Relaxed surfaces of Mo4B5Be3 (P63/mmc)

Miller indices refer to the conventional cell with roughly a = 6.3 Å, c = 6.2 Å. A slab's termination, or an adsorbate's site, needn't be the most stable one. Unless it was free, the lattice is the bulk crystal's, which may come from another functional.

A (10-11) slab (30 B, 18 Be and 24 Mo atoms), relaxed in LDA with the first 24 atoms held:
72
Lattice="6.3179 0 0 3.1589 8.2103 0 0 0 25.5008" pbc="T T F"
B 1.53 1.432 11.391
B 4.788 1.432 11.391
Be 3.159 5.546 11.381
B 6.318 5.556 11.369
Mo 3.159 3.2 11.709
Mo 6.318 3.2 11.709
Mo 4.738 7.305 11.709
Mo 7.897 7.305 11.709
B 6.318 0.843 12.049
Be 3.159 0.854 12.038
B 4.788 4.967 12.028
B 7.848 4.967 12.028
Be 1.593 3.738 13.403
Be 4.725 3.738 13.403
B 6.318 7.838 13.409
B 3.159 7.876 13.367
Mo 1.579 1.377 13.749
Mo 4.738 1.377 13.749
Mo 3.159 5.482 13.749
Mo 6.318 5.482 13.749
B 3.159 3.087 14.131
B 6.318 3.125 14.089
Be 4.725 7.225 14.095
Be 7.911 7.225 14.095
Be 3.159 0.923 7.115
B 6.318 0.933 7.402
B 4.665 5.097 7.377
B 7.971 5.097 7.377
Be 6.318 4.386 7.549
B 1.538 0.31 7.725
B 4.78 0.31 7.725
B 3.159 4.385 7.675
Mo 1.566 2.656 7.766
Mo 4.752 2.656 7.766
Mo 3.159 6.737 7.784
Mo 6.318 6.734 7.757
B 6.318 3.276 9.247
B 3.159 3.291 9.25
Be 4.755 7.415 9.32
Be 7.881 7.415 9.32
Mo 3.159 0.926 9.681
Mo 6.318 0.919 9.729
Mo 4.751 5.015 9.704
Mo 7.885 5.015 9.704
Be 1.585 2.664 10.023
Be 4.733 2.664 10.023
B 3.159 6.743 9.969
B 6.318 6.712 10.01
Be 6.318 1.868 15.416
B 3.159 1.92 15.46
B 4.777 6.003 15.476
B 7.859 6.003 15.476
Mo 1.54 3.644 15.788
Mo 4.778 3.644 15.788
Mo 3.159 7.759 15.772
Mo 6.318 7.793 15.768
Be 3.159 5.37 16.128
B 6.318 5.411 16.129
B 1.614 1.302 16.186
B 4.703 1.302 16.186
B 6.318 4.282 17.538
Mo 6.318 1.94 17.648
Mo 3.159 1.981 17.638
B 3.159 4.282 17.707
Mo 4.758 6.065 17.658
Mo 7.877 6.065 17.658
Be 1.588 0.237 17.947
Be 4.73 0.237 17.947
B 3.159 7.591 18.061
B 6.318 7.583 18.11
Be 1.545 3.641 18.353
Be 4.773 3.641 18.353

A (11-22) slab (50 B, 30 Be and 40 Mo atoms), relaxed in LDA with the first 36 atoms held:
120
Lattice="8.797 0 0 0 10.9429 0 0 0 25.5708" pbc="T T F"
B 0.926 1.824 11.686
Be 5.325 1.808 11.686
Mo 3.125 2.736 11.686
Mo 7.524 2.736 11.686
B 5.325 3.648 11.686
Be 0.926 3.663 11.686
B 5.325 7.295 11.686
B 0.926 7.352 11.686
Mo 3.125 8.207 11.686
Mo 7.524 8.207 11.686
B 0.926 9.119 11.686
B 5.325 9.062 11.686
Mo 1.991 0 12.785
Mo 6.389 0 12.785
B 4.155 0.94 12.82
Be 8.579 0.904 12.795
B 8.553 4.531 12.82
Be 4.18 4.567 12.795
Mo 1.991 5.471 12.785
Mo 6.389 5.471 12.785
B 4.226 6.412 12.751
Be 8.598 6.376 12.776
Be 4.2 10.039 12.776
B 8.624 10.003 12.751
B 3.056 1.824 13.884
B 7.454 1.881 13.884
Mo 0.857 2.736 13.884
Mo 5.255 2.736 13.884
B 3.056 3.591 13.884
B 7.454 3.648 13.884
Be 3.056 7.28 13.884
B 7.454 7.295 13.884
Mo 0.857 8.207 13.884
Mo 5.255 8.207 13.884
B 3.056 9.119 13.884
Be 7.454 9.135 13.884
B 5.488 7.413 7.35
B 1.089 9.002 7.35
B 1.025 7.34 7.389
B 5.423 9.074 7.389
Mo 3.19 8.23 7.508
Mo 7.588 8.185 7.508
Be 4.254 6.231 7.967
Be 8.653 10.184 7.967
B 8.689 6.322 8.129
B 4.29 10.093 8.129
Be 4.296 1 8.222
Be 8.695 4.472 8.222
B 8.719 0.972 8.491
B 4.32 4.499 8.491
Mo 2.077 5.559 8.504
Mo 6.451 5.556 8.503
Mo 2.052 10.858 8.503
Mo 6.476 10.856 8.504
B 7.498 1.855 9.304
B 3.099 3.616 9.304
B 3.121 1.875 9.362
B 7.52 3.597 9.362
B 3.22 7.265 9.437
B 7.618 9.15 9.437
Mo 0.917 2.693 9.549
Mo 5.316 2.778 9.549
Be 7.649 7.26 9.529
Be 3.251 9.155 9.529
Mo 1.011 8.237 9.566
Mo 5.41 8.177 9.566
B 6.478 0.938 10.521
B 2.08 4.533 10.521
Mo 4.267 0.041 10.608
Mo 8.647 0.002 10.619
Be 2.075 0.914 10.585
Be 6.474 4.557 10.585
Mo 8.666 5.43 10.608
Mo 4.249 5.47 10.619
Be 2.053 6.389 10.601
B 6.404 6.4 10.59
B 2.005 10.014 10.59
Be 6.452 10.025 10.601
Mo 4.097 0.027 14.982
Mo 8.536 0.018 14.952
Be 6.329 0.9 14.961
B 1.938 0.958 15.004
B 6.336 4.513 15.004
Be 1.931 4.572 14.961
Mo 8.496 5.445 14.982
Mo 4.138 5.454 14.952
B 1.906 6.419 15.021
Be 6.3 6.383 14.95
Be 1.901 10.032 14.95
B 6.305 9.995 15.021
Mo 7.476 2.707 15.99
Mo 3.077 2.764 15.99
Mo 2.994 8.237 16.048
Mo 7.392 8.177 16.048
B 0.773 7.301 16.052
B 5.159 7.291 16.116
B 0.76 9.123 16.116
B 5.172 9.113 16.052
B 5.239 1.761 16.16
B 0.84 3.711 16.16
Be 0.896 1.902 16.404
Be 5.294 3.57 16.404
Mo 1.94 5.596 17.036
Mo 6.322 5.559 17.029
Mo 6.339 10.818 17.036
Mo 1.923 10.856 17.029
B 8.327 0.922 17.078
B 3.928 4.549 17.078
B 8.505 6.362 17.244
B 4.107 10.052 17.244
Be 4.061 0.979 17.361
Be 8.459 4.493 17.361
Be 4.161 6.249 17.638
Be 8.56 10.166 17.638
Mo 0.827 8.145 18.042
Mo 5.226 8.269 18.042
B 2.872 7.375 18.24
B 7.27 9.039 18.24
Be 7.361 7.215 18.432
Be 2.963 9.199 18.432

A (20-21) slab (50 B, 30 Be and 40 Mo atoms), relaxed in LDA with the first 40 atoms held:
120
Lattice="6.3179 0 0 3.1589 13.4099 0 0 0 27.0682" pbc="T T F"
B 4.689 12.191 11.271
B 7.947 12.191 11.271
Be 1.593 5.122 12.084
Be 4.725 5.122 12.084
B 3.159 11.83 12.077
Be 6.318 11.837 12.063
Mo 3.159 3.356 12.285
Mo 6.318 3.356 12.285
Mo 4.738 10.061 12.285
Mo 7.897 10.061 12.285
Be 1.593 1.59 12.486
Be 4.725 1.59 12.486
Be 3.159 8.286 12.508
B 6.318 8.292 12.493
B 6.318 1.215 13.326
B 4.788 7.931 13.3
B 7.848 7.931 13.3
B 3.159 1.192 13.378
Mo 3.159 6.151 13.534
Mo 6.318 6.151 13.534
Mo 4.738 12.856 13.534
Mo 7.897 12.856 13.534
B 3.159 11.109 13.69
B 6.318 11.086 13.742
B 1.53 4.37 13.768
B 4.788 4.37 13.768
Be 3.159 4.016 14.561
B 6.318 4.009 14.575
Be 4.725 10.711 14.582
Be 7.911 10.711 14.582
Mo 1.579 2.24 14.783
Mo 4.738 2.24 14.783
Mo 3.159 8.945 14.783
Mo 6.318 8.945 14.783
B 3.159 0.471 14.991
Be 6.318 0.464 15.005
Be 4.725 7.179 14.984
Be 7.911 7.179 14.984
B 1.629 0.11 15.798
B 4.689 0.11 15.798
Be 6.318 10.318 7.355
Be 1.576 3.93 7.528
Be 4.743 3.929 7.527
Mo 4.674 12.054 7.546
Mo 7.962 12.054 7.546
B 3.159 10.411 7.649
B 3.159 3.233 8.143
B 4.707 9.927 8.13
B 7.929 9.926 8.13
Be 6.318 5.584 8.339
B 6.318 3.494 8.394
B 6.318 13.309 8.536
B 3.159 13.379 8.48
Mo 1.549 1.689 8.669
Mo 4.769 1.689 8.669
Mo 6.318 8.184 8.712
Mo 3.159 8.298 8.743
B 1.601 6.578 8.821
B 4.717 6.578 8.821
B 3.159 6.141 9.46
Be 4.731 12.943 9.575
Be 7.905 12.943 9.575
Mo 6.318 11.161 9.793
Mo 1.559 4.502 9.872
Mo 4.759 4.502 9.872
Mo 3.159 11.159 9.886
Be 3.159 2.748 9.974
B 6.318 2.704 9.986
Be 4.759 9.395 9.981
Be 7.877 9.395 9.981
B 1.542 2.327 10.782
B 4.776 2.327 10.782
B 3.159 9.02 10.809
B 6.318 8.961 10.844
Mo 3.159 0.578 11.028
Mo 6.318 0.569 11.068
Mo 4.76 7.25 11.071
Mo 7.876 7.25 11.071
B 6.318 5.546 11.171
B 3.159 5.553 11.193
B 6.318 6.812 15.83
B 3.159 6.806 15.895
Mo 1.596 5.029 16.022
Mo 4.722 5.029 16.022
Mo 3.159 11.758 16.029
Mo 6.318 11.776 16.002
B 3.159 3.307 16.249
B 6.318 3.326 16.214
B 4.777 9.96 16.268
B 7.859 9.96 16.268
Be 1.564 2.887 17.068
Be 4.754 2.887 17.068
Be 3.159 9.576 17.076
B 6.318 9.599 17.06
Mo 3.159 1.168 17.151
Mo 6.318 1.153 17.185
Mo 4.779 7.828 17.281
Mo 7.857 7.828 17.281
Be 6.318 6.024 17.475
B 3.159 6.098 17.51
Be 4.74 12.976 17.785
Be 7.896 12.976 17.786
Mo 3.159 3.987 18.339
Mo 4.766 10.683 18.325
Mo 7.87 10.683 18.325
B 6.318 12.246 18.298
B 3.159 12.255 18.302
Mo 6.318 3.912 18.404
B 1.603 5.664 18.479
B 4.714 5.664 18.478
B 6.318 8.923 18.746
B 1.631 2.22 18.816
B 4.687 2.219 18.815
B 3.159 8.984 18.904
B 3.159 1.974 19.263
Be 6.318 1.668 19.464
Mo 6.318 6.825 19.529
Mo 3.159 6.88 19.502
Be 4.778 8.621 19.731
Be 7.858 8.621 19.731

A (10-12) slab (40 B, 24 Be and 32 Mo atoms), relaxed in LDA with the first 36 atoms held:
96
Lattice="6.3179 0 0 0 12.5387 0 0 0 25.2647" pbc="T T F"
B 1.53 10.826 10.838
B 4.788 10.826 10.838
Be 1.566 4.525 10.855
Be 4.752 4.525 10.855
Mo 1.579 0.601 11.297
Mo 4.738 0.601 11.297
Mo 1.579 6.87 11.297
Mo 4.738 6.87 11.297
Be 1.593 9.216 11.738
Be 4.725 9.216 11.738
B 1.629 2.915 11.756
B 4.689 2.915 11.756
B 3.159 2.144 12.187
Be 0 2.158 12.18
B 0 8.413 12.187
B 3.159 8.364 12.215
Mo 0 4.483 12.632
Mo 3.159 4.483 12.632
Mo 0 10.752 12.632
Mo 3.159 10.752 12.632
B 3.159 0.602 13.05
B 0 0.552 13.078
Be 0 6.808 13.085
B 3.159 6.822 13.078
B 1.629 6.051 13.509
B 4.689 6.051 13.509
Be 1.593 12.288 13.527
Be 4.725 12.288 13.527
Mo 1.579 2.095 13.968
Mo 4.738 2.095 13.968
Mo 1.579 8.365 13.968
Mo 4.738 8.365 13.968
Be 1.566 4.441 14.409
Be 4.752 4.441 14.409
B 1.53 10.679 14.427
B 4.788 10.679 14.427
Mo 0 1.513 7.479
Mo 3.159 1.533 7.49
Be 0 3.875 7.566
B 3.159 3.764 7.816
B 1.616 3.069 7.851
B 4.702 3.069 7.851
B 0 10.317 7.927
Be 1.599 9.299 8.043
Be 4.719 9.299 8.043
B 3.159 10.397 8.024
Mo 1.601 5.255 8.737
Mo 4.717 5.255 8.737
Mo 1.524 11.599 8.719
Mo 4.793 11.599 8.719
Be 1.566 1.489 9.066
Be 4.752 1.489 9.066
Be 3.159 6.94 9.119
B 1.49 7.644 9.1
B 4.828 7.644 9.1
B 0 6.849 9.329
B 0 0.639 9.537
B 3.159 0.671 9.472
Mo 0 9.174 9.926
Mo 3.159 9.187 9.932
Mo 0 2.998 10.005
Mo 3.159 2.979 10.051
B 3.159 5.34 10.335
B 0 5.35 10.342
B 0 11.595 10.423
Be 3.159 11.574 10.401
Be 3.159 9.903 14.838
B 0 3.585 14.923
B 3.159 3.64 14.857
B 0 9.911 14.86
Mo 3.159 6.08 15.275
Mo 3.159 12.242 15.271
Mo 0 12.261 15.272
Mo 0 6.025 15.364
B 0 2.025 15.738
Be 3.159 1.995 15.678
B 0 8.403 15.79
B 3.159 8.364 15.903
B 1.55 1.208 16.251
B 4.768 1.208 16.251
Be 1.55 7.543 16.472
Be 4.768 7.543 16.472
Mo 1.563 10.024 16.51
Mo 4.755 10.024 16.51
Mo 1.633 3.553 16.554
Mo 4.685 3.553 16.554
B 1.656 5.674 16.958
B 4.661 5.674 16.958
B 3.159 4.999 17.303
B 0 11.333 17.446
B 3.159 11.367 17.396
Be 0 5.048 17.588
Be 1.569 12.175 17.554
Be 4.749 12.175 17.554
Mo 0 1.32 17.745
Mo 3.159 1.276 17.763
